Relaxed structures from a DFT study of a vacancy of Te beside a vacancy of Te in the same plane in free-standing monolayer 2H-WTe2

They can include metastable forms and reference structures, such as a clean host or a free molecule. Learned potentials proposed many of the starting structures, and made any amorphous part.

A slab (Te70W36, charge -1, net moment 1 μB), relaxed in HSE06:
106
Lattice="21.1208 0 0 -10.5604 18.2912 0 0 0 20" pbc="T T F"
Te -0.033 1.969 7.931
Te -1.832 5.088 7.928
Te 3.501 2.049 8.307
Te 17.689 2.084 8.298
Te 1.679 5.033 8.322
Te -3.552 8.138 8.309
Te 0.005 8.104 8.307
Te -8.81 17.244 8.31
Te 7.038 2.05 8.424
Te 14.122 2.058 8.406
Te 15.852 5.125 8.35
Te 14.047 8.133 8.405
Te -5.292 11.181 8.394
Te -1.748 11.207 8.352
Te 1.774 11.167 8.424
Te 12.301 11.167 8.448
Te -7.044 14.215 8.394
Te -3.505 14.235 8.397
Te 0.03 14.243 8.417
Te 10.546 14.196 8.405
Te -5.249 17.27 8.352
Te -1.731 17.293 8.417
Te 1.797 17.297 8.442
Te 5.323 17.298 8.406
Te 8.845 17.264 8.352
Te 10.576 2.054 8.454
Te 5.222 5.09 8.451
Te 8.771 5.089 8.481
Te 12.311 5.09 8.451
Te 3.499 8.075 8.451
Te 7.011 8.113 8.496
Te 10.532 8.121 8.48
Te 5.273 11.149 8.482
Te 8.779 11.157 8.481
Te 3.547 14.23 8.454
Te 7.043 14.214 8.451
W -1.443 3.236 9.802
W 0.066 0.213 9.986
W 1.485 2.84 9.955
W -3.304 6.047 9.984
W -0.318 5.96 9.954
W 3.504 0.006 10.088
W 17.704 0.068 10.124
W 15.951 3.105 10.124
W -1.763 9.128 10.088
W 10.581 0.012 10.229
W 14.146 0.038 10.214
W 5.214 3.037 10.185
W 8.79 3.043 10.248
W 12.371 3.055 10.232
W 3.383 6.018 10.21
W 14.112 6.122 10.199
W 1.717 9.095 10.185
W 12.323 9.137 10.245
W 15.835 9.125 10.166
W -7.034 12.198 10.207
W -3.509 12.183 10.173
W -0.007 12.188 10.191
W 3.51 12.188 10.248
W 10.554 12.201 10.245
W 12.3 15.249 10.166
W -5.285 15.258 10.173
W -1.747 15.25 10.2
W 1.78 15.255 10.229
W 5.311 15.284 10.233
W 8.838 15.258 10.199
W -3.529 18.289 10.191
W 6.983 6.073 10.275
W 10.555 6.089 10.269
W 5.23 9.108 10.275
W 8.78 9.134 10.285
W 7.03 12.194 10.269
Te 18.026 2.278 11.744
Te 1.299 4.813 11.813
Te 3.295 2.031 11.859
Te 16.053 5.119 11.883
Te -0.113 7.933 11.858
Te -3.442 8.018 11.873
Te -1.764 11.115 11.948
Te -5.336 17.303 11.948
Te -8.857 17.399 11.874
Te 8.94 17.441 11.883
Te 6.973 2.021 11.996
Te 10.591 2.041 12.024
Te 14.229 2.09 11.979
Te 5.145 5.027 12.02
Te 12.383 5.084 12.025
Te 3.406 8.04 12.02
Te 14.123 8.124 12.013
Te 1.716 11.126 11.997
Te -5.254 11.152 11.974
Te 12.338 11.188 12.023
Te -3.527 14.222 11.967
Te 0.002 14.218 11.998
Te 3.543 14.249 12.024
Te -7.05 14.262 11.974
Te 7.073 14.279 12.025
Te 10.577 14.266 12.013
Te -1.767 17.281 11.998
Te 1.813 17.306 12.009
Te 5.404 17.375 11.98
Te 8.774 5.063 12.055
Te 6.995 8.104 12.072
Te 10.568 8.123 12.06
Te 5.251 11.164 12.055
Te 8.799 11.188 12.06

A slab (Te70W36, charge -1, net moment 1 μB), relaxed in HSE06:
106
Lattice="21.1208 0 0 -10.5604 18.2912 0 0 0 20" pbc="T T F"
Te 0.103 1.989 7.952
Te 3.604 2.028 8.146
Te -8.614 17.153 8.063
Te -0.039 8.215 8.228
Te 17.421 1.943 8.288
Te 14.003 1.998 8.27
Te 7.049 2.066 8.341
Te 5.22 5.101 8.348
Te -3.445 8.206 8.266
Te -1.739 11.231 8.347
Te 12.321 11.17 8.348
Te -6.997 14.176 8.298
Te -3.48 14.222 8.316
Te 0.013 14.232 8.338
Te 10.55 14.24 8.321
Te -5.179 17.249 8.251
Te 5.158 17.182 8.26
Te -1.729 17.278 8.312
Te 8.824 17.367 8.346
Te 10.55 2.056 8.362
Te 8.796 5.107 8.363
Te 12.373 5.087 8.381
Te 3.478 8.11 8.376
Te 7.02 8.127 8.406
Te 10.575 8.13 8.39
Te 14.127 8.128 8.368
Te -5.259 11.167 8.357
Te 1.771 11.173 8.384
Te 5.289 11.17 8.376
Te 8.798 11.182 8.382
Te 3.506 14.19 8.361
Te 7.045 14.246 8.37
Te 1.735 17.264 8.368
Te 1.543 5.05 8.455
Te 16.087 5.121 8.488
W 0.413 0.044 9.851
W 1.781 2.688 9.933
W 19.489 1.635 9.992
W -8.758 15.269 10.049
W -6.988 18.278 9.975
W 10.533 0.009 10.143
W 15.66 2.95 10.137
W 5.208 3.037 10.098
W 8.791 3.079 10.149
Te -1.688 4.276 10.131
W 3.464 6.081 10.146
W -0.331 6.431 10.111
W -7.033 12.187 10.131
W -3.505 12.219 10.138
W 10.58 12.222 10.146
W -5.251 15.242 10.08
W 5.244 15.241 10.15
W -1.745 15.26 10.129
W 8.833 15.313 10.109
W 6.801 18.198 10.088
W -3.491 18.285 10.096
W 3.512 18.281 10.141
W 12.341 3.024 10.155
W 7.006 6.061 10.166
W 10.573 6.085 10.169
W 14.143 6.127 10.157
W -3.13 6.421 10.153
W -5.204 9.136 10.155
W 1.691 9.118 10.158
W 5.233 9.15 10.179
W -1.732 9.198 10.152
W 8.808 9.153 10.178
W 12.36 9.16 10.162
W 0.004 12.226 10.155
W 3.537 12.183 10.172
W 7.04 12.212 10.172
W 1.75 15.221 10.154
Te 1.464 4.884 11.697
Te 8.979 17.589 11.716
Te 16.083 5.107 11.804
Te -8.71 17.331 11.846
Te -5.281 17.29 11.846
Te 3.431 1.95 11.886
Te 6.99 2.035 11.89
Te 10.541 2.046 11.939
Te 17.511 1.98 11.89
Te 5.192 5.038 11.937
Te 12.381 5.078 11.941
Te 7.018 8.114 11.948
Te -5.268 11.193 11.928
Te 1.756 11.168 11.942
Te 12.335 11.201 11.948
Te -7.029 14.257 11.877
Te -3.523 14.259 11.915
Te 7.08 14.302 11.927
Te 10.596 14.313 11.892
Te -1.775 17.287 11.934
Te 1.737 17.273 11.927
Te 14.024 1.992 12.017
Te 8.79 5.085 11.963
Te 3.455 8.08 11.952
Te 10.587 8.13 11.953
Te 14.134 8.129 11.951
Te -3.442 8.206 12.044
Te -0.038 8.162 12.048
Te -1.752 11.236 11.952
Te 5.289 11.179 11.978
Te 8.82 11.206 11.954
Te -0.01 14.247 11.954
Te 3.51 14.213 11.959
Te 5.212 17.227 11.997

A slab (Te70W36, charge -2), relaxed in HSE06:
106
Lattice="21.1208 0 0 -10.5604 18.2912 0 0 0 20" pbc="T T F"
Te 0.07 1.994 7.951
Te 1.829 5.042 7.951
Te 5.376 5.076 8.14
Te -8.748 17.198 8.142
Te 3.553 2.015 8.22
Te 7.093 2.006 8.228
Te 15.773 5.093 8.235
Te -3.564 8.185 8.234
Te -5.23 17.245 8.229
Te 10.592 2.022 8.308
Te 12.296 5.086 8.328
Te 7.035 8.144 8.307
Te 10.543 8.143 8.336
Te 3.495 8.162 8.281
Te -5.295 11.199 8.328
Te 1.738 11.161 8.301
Te 5.267 11.178 8.347
Te 12.301 11.188 8.336
Te -3.495 14.207 8.309
Te 0.014 14.204 8.341
Te 7.034 14.24 8.347
Te 10.546 14.225 8.307
Te 1.788 17.276 8.341
Te 5.285 17.305 8.302
Te 8.761 17.282 8.281
Te 14.12 2.062 8.429
Te 8.834 5.072 8.353
Te -1.765 11.132 8.429
Te 8.781 11.19 8.395
Te -7.015 14.205 8.354
Te 3.524 14.225 8.4
Te -1.722 17.255 8.365
Te 17.779 2.201 8.489
Te -0.055 7.894 8.489
Te 14.071 8.137 8.458
Te -1.651 5.022 9.711
W 1.57 3.16 9.79
W 0.088 0.094 9.872
W 3.485 5.975 9.871
W 5.35 3.096 9.974
W -7.045 18.21 9.974
W 7.004 0.022 10.07
W 10.611 0.027 10.134
W 17.551 0.064 10.106
W 8.801 2.98 10.095
W 12.262 3.083 10.147
W 6.999 6.105 10.066
W 10.584 6.126 10.143
W 17.271 6.29 10.082
W 5.265 9.116 10.106
W 8.775 9.111 10.144
W 1.68 9.161 10.105
W 3.485 12.131 10.144
W -3.579 12.23 10.147
W 10.579 12.235 10.145
W 14.068 12.162 10.144
W -1.757 15.188 10.134
W -5.219 15.279 10.096
W 5.318 15.306 10.144
W 8.819 15.272 10.107
W 12.294 15.276 10.066
W 15.888 3.223 10.152
W 14.066 5.984 10.151
W -1.887 9.019 10.152
W -5.189 9.217 10.151
W 12.229 9.2 10.159
W 0.061 12.186 10.153
W 6.995 12.222 10.157
W 1.728 15.263 10.151
W 3.559 18.245 10.153
W -1.215 2.31 10.289
W 0.916 5.998 10.29
Te 3.364 2.125 11.577
Te 5.168 5.061 11.798
Te 3.402 7.947 11.789
Te -8.838 17.385 11.799
Te 8.9 17.468 11.79
Te 6.977 2.045 11.864
Te 10.538 2.033 11.945
Te 14.114 2.067 11.88
Te 8.755 5.058 11.856
Te 6.991 8.086 11.916
Te 14.075 8.134 11.853
Te -1.772 11.134 11.88
Te 5.249 11.127 11.934
Te 8.785 11.188 11.91
Te -3.531 14.248 11.946
Te 3.531 14.222 11.895
Te -7.042 14.28 11.856
Te 7.069 14.28 11.934
Te 10.574 14.292 11.916
Te -5.321 17.326 11.865
Te -1.78 17.288 11.863
Te 17.732 2.143 11.952
Te 0.311 3.887 12.049
Te 12.287 5.082 11.972
Te 15.836 5.116 12.029
Te -0.03 7.964 11.952
Te -3.552 8.118 12.03
Te 10.525 8.132 11.967
Te 1.749 11.118 11.967
Te -5.297 11.208 11.972
Te 12.302 11.209 11.967
Te -0.001 14.212 11.953
Te 1.774 17.286 11.953
Te 5.328 17.317 11.966

A slab (Te70W36, charge +2), relaxed in rev-vdW-DF2:
106
Lattice="21.2486 0 0 -10.6243 18.4018 0 0 0 20" pbc="T T F"
Te 0.038 2.02 7.946
Te 1.812 5.09 7.944
Te 3.587 2.018 8.094
Te 3.539 8.242 8.149
Te 8.797 17.348 8.146
Te 7.135 2.027 8.236
Te 5.385 5.117 8.152
Te 8.89 5.108 8.235
Te 15.891 5.116 8.192
Te -3.567 8.216 8.193
Te -7.061 14.282 8.235
Te -8.821 17.312 8.153
Te -5.27 17.343 8.234
Te 10.66 2.042 8.301
Te 14.219 2.058 8.31
Te 7.081 8.195 8.313
Te 10.607 8.192 8.328
Te 14.143 8.191 8.298
Te -1.755 11.193 8.31
Te 1.764 11.217 8.315
Te 5.311 11.253 8.336
Te 8.838 11.254 8.284
Te 12.374 11.253 8.331
Te -3.521 14.283 8.304
Te 0.017 14.285 8.34
Te 3.55 14.308 8.299
Te 7.076 14.309 8.338
Te 10.609 14.305 8.311
Te -1.729 17.356 8.263
Te 1.802 17.379 8.343
Te 5.334 17.4 8.313
Te 12.405 5.127 8.371
Te -5.32 11.229 8.369
Te 17.874 2.185 8.491
Te -0.04 7.963 8.49
W 1.65 3.137 9.758
Te -1.696 5.066 9.78
W 21.179 0.042 9.871
W 3.469 6.169 9.873
W 3.526 0.026 9.962
W 5.279 3.069 9.962
W 14.219 0.036 10.144
W 12.438 3.028 10.135
W 8.862 3.096 10.083
W 15.899 3.222 10.15
W 7.11 6.092 10.053
W 10.562 6.134 10.131
W 14.247 6.186 10.142
W 17.346 6.342 10.076
W 1.807 9.136 10.101
W 15.931 9.106 10.142
W 5.223 9.15 10.1
W 8.841 9.249 10.132
W 12.403 9.193 10.145
W -3.488 12.247 10.135
W -0.006 12.207 10.145
W 7.112 12.248 10.145
W -7.111 12.321 10.131
W 3.528 12.278 10.135
W 10.573 12.257 10.132
W -8.806 15.328 10.052
W -5.335 15.316 10.083
W -1.773 15.348 10.12
W 1.809 15.311 10.141
W 5.296 15.344 10.134
W 8.856 15.438 10.099
W -3.512 18.383 10.06
W -0.014 18.4 10.12
W 7.157 18.4 10.1
W -1.923 9.157 10.15
W -1.225 2.289 10.326
W 0.945 6.046 10.324
Te 3.381 2.136 11.682
Te 7.021 2.062 11.835
Te 5.179 5.1 11.764
Te -5.358 17.424 11.837
Te -8.91 17.498 11.761
Te 10.608 2.053 11.926
Te 17.812 2.138 11.943
Te 8.805 5.093 11.947
Te 12.395 5.123 11.905
Te -0.029 8.037 11.943
Te 3.47 8.026 11.916
Te 7.043 8.136 11.886
Te 10.592 8.181 11.949
Te -5.322 11.239 11.908
Te 1.776 11.179 11.94
Te 5.297 11.206 11.928
Te 12.376 11.271 11.946
Te -3.557 14.323 11.923
Te -0.001 14.296 11.933
Te 7.11 14.345 11.925
Te -7.091 14.363 11.946
Te 10.64 14.368 11.888
Te -1.788 17.39 11.94
Te 1.785 17.389 11.93
Te 5.373 17.408 11.941
Te 8.951 17.518 11.916
Te 14.205 2.063 11.978
Te 0.356 3.882 12.038
Te 14.142 8.192 11.989
Te -1.766 11.203 11.979
Te 8.844 11.25 11.996
Te 3.556 14.304 11.977
Te 15.948 5.141 12.056
Te -3.561 8.155 12.055

A slab (Te70W36, charge +1, net moment 1 μB), relaxed in rev-vdW-DF2:
106
Lattice="21.2486 0 0 -10.6243 18.4018 0 0 0 20" pbc="T T F"
Te 0.105 1.987 7.929
Te -8.666 17.257 8.044
Te 3.626 2.034 8.13
Te 17.516 1.976 8.226
Te -3.485 8.213 8.25
Te -0.038 8.235 8.206
Te 5.19 17.293 8.223
Te 14.093 2.024 8.268
Te 7.092 2.075 8.338
Te 5.252 5.123 8.334
Te 8.838 5.137 8.342
Te 14.19 8.182 8.343
Te -5.299 11.223 8.345
Te 12.384 11.236 8.33
Te -1.756 11.268 8.336
Te -7.047 14.258 8.29
Te -3.504 14.3 8.31
Te 0.01 14.31 8.329
Te 7.08 14.323 8.346
Te 10.615 14.326 8.305
Te -5.22 17.355 8.259
Te -1.74 17.379 8.3
Te 8.872 17.469 8.336
Te 10.617 2.074 8.361
Te 1.564 5.061 8.447
Te 12.419 5.125 8.363
Te 3.494 8.153 8.355
Te 7.052 8.169 8.39
Te 10.622 8.177 8.378
Te 1.777 11.23 8.367
Te 5.312 11.226 8.354
Te 8.84 11.247 8.365
Te 3.532 14.273 8.352
Te 1.752 17.375 8.366
Te 16.109 5.141 8.463
W 0.43 0.016 9.871
W 19.581 1.549 9.946
W 1.791 2.671 9.944
W 3.566 0.01 9.996
W 14.194 0.016 10.15
W 15.807 2.95 10.142
W 5.223 3.045 10.111
Te -1.693 4.266 10.124
W -3.197 6.398 10.149
W -0.332 6.441 10.108
W -3.53 12.274 10.145
W 10.635 12.295 10.149
W 14.161 12.253 10.139
W -5.292 15.324 10.096
W -8.821 15.374 10.061
W -1.756 15.35 10.14
W 8.87 15.388 10.117
W 6.798 18.318 10.098
W -3.506 18.394 10.113
W 10.594 0.01 10.156
W 8.843 3.111 10.162
W 12.435 3.061 10.169
W 3.489 6.114 10.152
W 7.046 6.089 10.175
W 10.617 6.115 10.179
W 14.184 6.173 10.166
W -5.25 9.164 10.157
W -1.754 9.2 10.152
W 1.69 9.155 10.161
W 5.254 9.197 10.183
W 8.845 9.207 10.183
W 12.423 9.212 10.168
W 3.557 12.245 10.176
W 0.001 12.28 10.16
W 7.067 12.284 10.175
W 1.767 15.309 10.162
W 5.295 15.355 10.154
Te 1.487 4.892 11.713
Te 9.013 17.667 11.735
Te 16.12 5.124 11.837
Te 3.45 1.972 11.933
Te 7.033 2.048 11.922
Te 17.662 2.004 11.922
Te -7.081 14.334 11.91
Te -3.545 14.33 11.944
Te 10.652 14.392 11.92
Te -8.775 17.434 11.904
Te -5.318 17.392 11.877
Te 1.759 17.382 11.949
Te 14.128 2.016 12.041
Te 10.609 2.063 11.967
Te 5.221 5.066 11.968
Te 8.831 5.119 12.006
Te 12.43 5.12 11.982
Te 3.468 8.124 11.981
Te 7.049 8.159 11.976
Te 10.634 8.181 11.979
Te 14.201 8.187 11.985
Te -5.307 11.245 11.95
Te 1.763 11.222 11.967
Te 5.314 11.236 12.006
Te -1.768 11.267 11.971
Te 8.861 11.273 11.977
Te 12.395 11.265 11.976
Te -0.009 14.319 11.98
Te 3.54 14.294 11.978
Te 7.115 14.376 11.959
Te 5.246 17.332 12.047
Te -1.783 17.385 11.974
Te -3.484 8.21 12.055
Te -0.041 8.175 12.071

A slab (Te70W36), relaxed in rev-vdW-DF2:
106
Lattice="21.2486 0 0 -10.6243 18.4018 0 0 0 20" pbc="T T F"
Te 0.081 2.022 7.913
Te 1.831 5.053 7.913
Te 3.601 2.011 8.213
Te 5.387 5.096 8.195
Te 15.861 5.126 8.246
Te -3.593 8.239 8.244
Te -8.803 17.324 8.195
Te 7.146 2.015 8.279
Te 8.879 5.1 8.33
Te 3.535 8.208 8.264
Te 7.082 8.184 8.34
Te 1.757 11.215 8.33
Te -7.061 14.297 8.331
Te 10.618 14.311 8.341
Te -5.256 17.341 8.28
Te -1.728 17.355 8.347
Te 5.331 17.405 8.331
Te 8.825 17.369 8.264
Te 10.667 2.04 8.351
Te 14.22 2.06 8.37
Te 12.39 5.127 8.4
Te 10.606 8.191 8.371
Te 14.127 8.201 8.358
Te -5.328 11.244 8.4
Te -1.758 11.192 8.37
Te 5.304 11.253 8.355
Te 8.837 11.255 8.357
Te 12.375 11.255 8.37
Te -3.517 14.279 8.35
Te 0.016 14.284 8.375
Te 3.547 14.308 8.362
Te 7.071 14.314 8.354
Te 1.804 17.38 8.374
Te 17.879 2.203 8.487
Te -0.053 7.95 8.487
W 1.613 3.158 9.817
Te -1.766 5.111 9.777
W 0.021 0.104 9.94
W 3.463 6.061 9.938
W 5.352 3.09 10.027
W -7.084 18.357 10.028
W 17.725 0.044 10.127
W 8.864 3.052 10.142
W 7.066 6.11 10.111
W 17.323 6.358 10.117
W 1.74 9.164 10.127
W 5.277 9.18 10.138
W -5.294 15.334 10.142
W -8.841 15.363 10.111
W 8.852 15.375 10.138
W -3.53 18.396 10.121
W 10.644 0.003 10.172
W 14.221 0.011 10.179
W 12.427 3.05 10.183
W 15.924 3.218 10.183
W 10.589 6.145 10.182
W 14.198 6.178 10.187
W -1.91 9.137 10.182
W 8.832 9.216 10.175
W 12.38 9.21 10.194
W 15.914 9.151 10.187
W 0.018 12.213 10.179
W 3.519 12.247 10.167
W -3.51 12.251 10.183
W 7.074 12.273 10.178
W 10.6 12.278 10.175
W 14.137 12.294 10.182
W -1.764 15.317 10.172
W 1.787 15.326 10.18
W 5.319 15.362 10.167
W -1.148 2.351 10.267
W 0.933 5.953 10.268
Te 3.383 2.138 11.677
Te 7.035 2.052 11.918
Te 17.887 2.176 11.948
Te 5.185 5.092 11.855
Te -0.026 7.958 11.947
Te 3.468 8.031 11.874
Te 7.039 8.142 11.949
Te 10.634 14.369 11.949
Te -5.343 17.418 11.918
Te -8.901 17.502 11.855
Te 8.944 17.514 11.875
Te 10.624 2.049 11.984
Te 14.221 2.061 11.995
Te 8.802 5.093 11.965
Te 12.387 5.122 11.974
Te 10.588 8.186 12.002
Te 14.132 8.198 12.023
Te -5.326 11.249 11.974
Te -1.757 11.19 11.995
Te 1.771 11.17 11.985
Te 5.291 11.214 11.973
Te 8.834 11.256 12
Te 12.37 11.274 12.003
Te -3.546 14.311 11.984
Te 0.009 14.284 11.982
Te 3.558 14.302 11.983
Te 7.099 14.346 11.974
Te -7.093 14.368 11.965
Te -1.776 17.383 11.967
Te 1.799 17.386 11.983
Te 5.377 17.416 11.984
Te 0.324 3.904 12.085
Te 15.933 5.14 12.085
Te -3.568 8.169 12.087

A slab (Te70W36, charge -1, net moment 1 μB), relaxed in rev-vdW-DF2:
106
Lattice="21.2486 0 0 -10.6243 18.4018 0 0 0 20" pbc="T T F"
Te 0.075 2.012 7.923
Te 1.837 5.062 7.924
Te 3.586 2.019 8.213
Te 5.398 5.099 8.18
Te 15.867 5.122 8.242
Te -3.584 8.232 8.245
Te -8.799 17.31 8.178
Te 7.141 2.014 8.265
Te 10.664 2.036 8.343
Te 8.884 5.098 8.336
Te 3.531 8.205 8.271
Te 7.084 8.185 8.333
Te 1.758 11.219 8.324
Te -7.056 14.292 8.336
Te -3.514 14.282 8.343
Te 10.619 14.309 8.332
Te -5.257 17.344 8.264
Te 5.328 17.403 8.322
Te 8.825 17.376 8.271
Te 14.215 2.06 8.39
Te 12.384 5.119 8.372
Te 10.61 8.186 8.366
Te 14.144 8.191 8.403
Te -1.759 11.195 8.389
Te 5.305 11.248 8.358
Te -5.323 11.251 8.372
Te 8.839 11.254 8.374
Te 12.381 11.254 8.366
Te 0.018 14.285 8.368
Te 3.551 14.307 8.376
Te 7.077 14.318 8.358
Te -1.728 17.354 8.35
Te 1.803 17.377 8.368
Te 17.876 2.198 8.485
Te -0.047 7.955 8.485
Te -1.703 5.069 9.698
W 1.592 3.168 9.809
W 0.053 0.107 9.914
W 3.474 6.039 9.916
W 5.356 3.094 10.015
W -7.086 18.35 10.014
W 7.084 -0.001 10.111
W 17.699 0.048 10.129
W 8.859 3.036 10.135
W 7.066 6.117 10.104
W 17.365 6.328 10.106
W 1.727 9.181 10.129
W 5.283 9.171 10.135
W -5.283 15.346 10.134
W -8.847 15.357 10.103
W 8.866 15.376 10.135
W 10.651 0.005 10.168
W 12.401 3.068 10.179
W 15.946 3.214 10.178
W 10.61 6.14 10.178
W 14.18 6.103 10.181
W -1.889 9.12 10.178
W -5.279 9.205 10.182
W 8.833 9.199 10.175
W 12.355 9.223 10.191
W 0.033 12.227 10.179
W 3.517 12.234 10.169
W -3.539 12.261 10.179
W 7.066 12.278 10.181
W 10.616 12.288 10.175
W 14.155 12.277 10.178
W -1.761 15.309 10.168
W 1.776 15.331 10.18
W 5.329 15.374 10.169
W 3.594 18.392 10.179
W -1.192 2.332 10.285
W 0.924 5.998 10.284
Te 3.37 2.143 11.654
Te 5.188 5.09 11.844
Te -8.896 17.497 11.843
Te 7.026 2.052 11.911
Te 8.805 5.087 11.947
Te 3.453 8.012 11.861
Te -7.086 14.366 11.947
Te -5.348 17.425 11.911
Te 8.954 17.542 11.859
Te 10.618 2.046 11.981
Te 14.215 2.065 11.971
Te 17.866 2.166 11.968
Te 12.381 5.114 11.993
Te -0.024 7.978 11.969
Te 7.039 8.137 11.953
Te 10.592 8.178 12.003
Te 14.151 8.187 11.97
Te -1.763 11.193 11.972
Te 1.77 11.174 11.994
Te 5.289 11.203 11.974
Te -5.321 11.256 11.994
Te 8.839 11.254 11.987
Te 12.38 11.274 12.002
Te -3.546 14.317 11.981
Te 0.008 14.288 11.986
Te 3.56 14.302 11.971
Te 7.109 14.354 11.973
Te 10.639 14.372 11.952
Te -1.781 17.385 11.951
Te 1.796 17.385 11.986
Te 5.373 17.416 11.995
Te 0.3 3.913 12.077
Te 15.943 5.139 12.074
Te -3.561 8.158 12.072

A slab (Te70W36, charge -2), relaxed in rev-vdW-DF2:
106
Lattice="21.2486 0 0 -10.6243 18.4018 0 0 0 20" pbc="T T F"
Te 0.077 2 7.926
Te 1.848 5.069 7.927
Te 3.577 2.025 8.23
Te 5.401 5.107 8.178
Te 15.872 5.115 8.239
Te -3.575 8.232 8.24
Te -8.803 17.305 8.176
Te 7.134 2.017 8.259
Te 10.658 2.032 8.339
Te 3.528 8.207 8.304
Te 7.088 8.186 8.329
Te 1.756 11.224 8.319
Te -3.513 14.29 8.339
Te 10.621 14.305 8.328
Te -5.262 17.35 8.259
Te 5.323 17.404 8.318
Te 8.823 17.378 8.303
Te 14.21 2.063 8.438
Te 8.888 5.098 8.373
Te 12.377 5.112 8.35
Te 10.617 8.183 8.363
Te -1.764 11.197 8.438
Te 5.307 11.246 8.359
Te 12.388 11.25 8.363
Te -5.32 11.261 8.35
Te 8.845 11.251 8.412
Te -7.052 14.29 8.373
Te 0.017 14.289 8.363
Te 3.55 14.307 8.413
Te 7.08 14.317 8.358
Te -1.732 17.357 8.383
Te 1.799 17.377 8.363
Te 17.879 2.193 8.47
Te -0.041 7.956 8.47
Te 14.166 8.179 8.47
Te -1.663 5.049 9.625
W 1.566 3.185 9.801
W 0.077 0.117 9.91
W 3.477 6.01 9.912
W 5.368 3.105 10.018
W -7.088 18.335 10.017
W 7.057 0.016 10.116
W 17.664 0.065 10.137
W 8.854 3.004 10.142
W 7.05 6.135 10.112
W 17.384 6.32 10.099
W 1.695 9.205 10.138
W 5.31 9.179 10.142
W 8.872 15.35 10.141
W -8.869 15.364 10.111
W -5.257 15.367 10.142
W 10.671 0.016 10.177
W 12.357 3.094 10.187
W 15.998 3.222 10.176
W 14.165 6.019 10.186
W 10.649 6.149 10.187
W -1.873 9.07 10.176
W 8.837 9.164 10.185
W 12.324 9.243 10.201
W -5.212 9.259 10.186
W 3.515 12.205 10.178
W 14.166 12.24 10.187
W -3.584 12.287 10.187
W 0.064 12.254 10.188
W 7.044 12.291 10.191
W 10.649 12.302 10.185
W -1.761 15.286 10.176
W 1.748 15.349 10.189
W 5.354 15.39 10.177
W 3.586 18.354 10.188
W -1.234 2.337 10.289
W 0.899 6.035 10.29
Te 3.355 2.153 11.634
Te 3.443 8.006 11.841
Te 8.954 17.553 11.838
Te 7.015 2.056 11.927
Te 14.217 2.072 11.936
Te 5.186 5.092 11.854
Te 8.81 5.086 11.928
Te 14.177 8.172 11.916
Te -1.768 11.187 11.936
Te -7.081 14.364 11.927
Te -5.356 17.433 11.926
Te -1.787 17.389 11.934
Te -8.899 17.499 11.853
Te 10.611 2.043 12.001
Te 17.865 2.152 11.998
Te 12.378 5.108 12.029
Te -0.013 7.989 12
Te 7.04 8.136 11.974
Te 10.6 8.174 12.024
Te 1.768 11.178 12.017
Te 5.289 11.197 11.991
Te -5.317 11.262 12.029
Te 8.845 11.252 11.968
Te 12.388 11.27 12.024
Te -3.546 14.325 12.001
Te 0.005 14.292 12.01
Te 3.56 14.302 11.952
Te 7.114 14.358 11.989
Te 10.641 14.372 11.973
Te 1.791 17.386 12.009
Te 5.37 17.416 12.017
Te 0.271 3.93 12.068
Te 15.96 5.133 12.074
Te -3.547 8.147 12.074
